Relaxed crystal structures

Cu2FeSc4AlO10 (P-6m2), relaxed in r2SCAN+U:
{"group": "P-6m2", "cell": {"a": 3.246, "c": 23.129}, "sites": [["Al", "1e", "2/3", "1/3", 0], ["O", "1a", 0, 0, 0], ["O", "2i", "2/3", "1/3", 0.0802], ["Sc", "2g", 0, 0, 0.1235], ["O", "2h", "1/3", "2/3", 0.167], ["Cu", "2h", "1/3", "2/3", 0.2464], ["O", "2h", "1/3", "2/3", 0.3257], ["Sc", "2g", 0, 0, 0.3691], ["O", "2i", "2/3", "1/3", 0.4128], ["Fe", "1f", "2/3", "1/3", 0.5], ["O", "1b", 0, 0, 0.5]]}

Cu3FeSc2Rh2O9 (P-6m2), relaxed in r2SCAN+U:
{"group": "P-6m2", "cell": {"a": 3.199, "c": 22.959}, "sites": [["Cu", "1a", 0, 0, 0], ["O", "2g", 0, 0, 0.0801], ["Rh", "2i", "2/3", "1/3", 0.121], ["O", "2h", "1/3", "2/3", 0.1619], ["Cu", "2h", "1/3", "2/3", 0.2419], ["O", "2h", "1/3", "2/3", 0.3219], ["Sc", "2g", 0, 0, 0.3665], ["O", "2i", "2/3", "1/3", 0.4115], ["Fe", "1f", "2/3", "1/3", 0.5], ["O", "1b", 0, 0, 0.5]]}

CuFeRh2O5 (Cmcm), relaxed in r2SCAN+U:
{"group": "Cmcm", "cell": {"a": 3.005, "b": 9.883, "c": 12.445}, "sites": [["Fe", "4a", 0, 0, 0], ["Rh", "8f", 0, 0.2722, 0.1088], ["Cu", "4c", 0, 0.536, 0.25], ["O", "4c", 0, 0.1725, 0.25], ["O", "8f", 0, 0.3524, 0.5477], ["O", "8f", 0, 0.0952, 0.641]]}
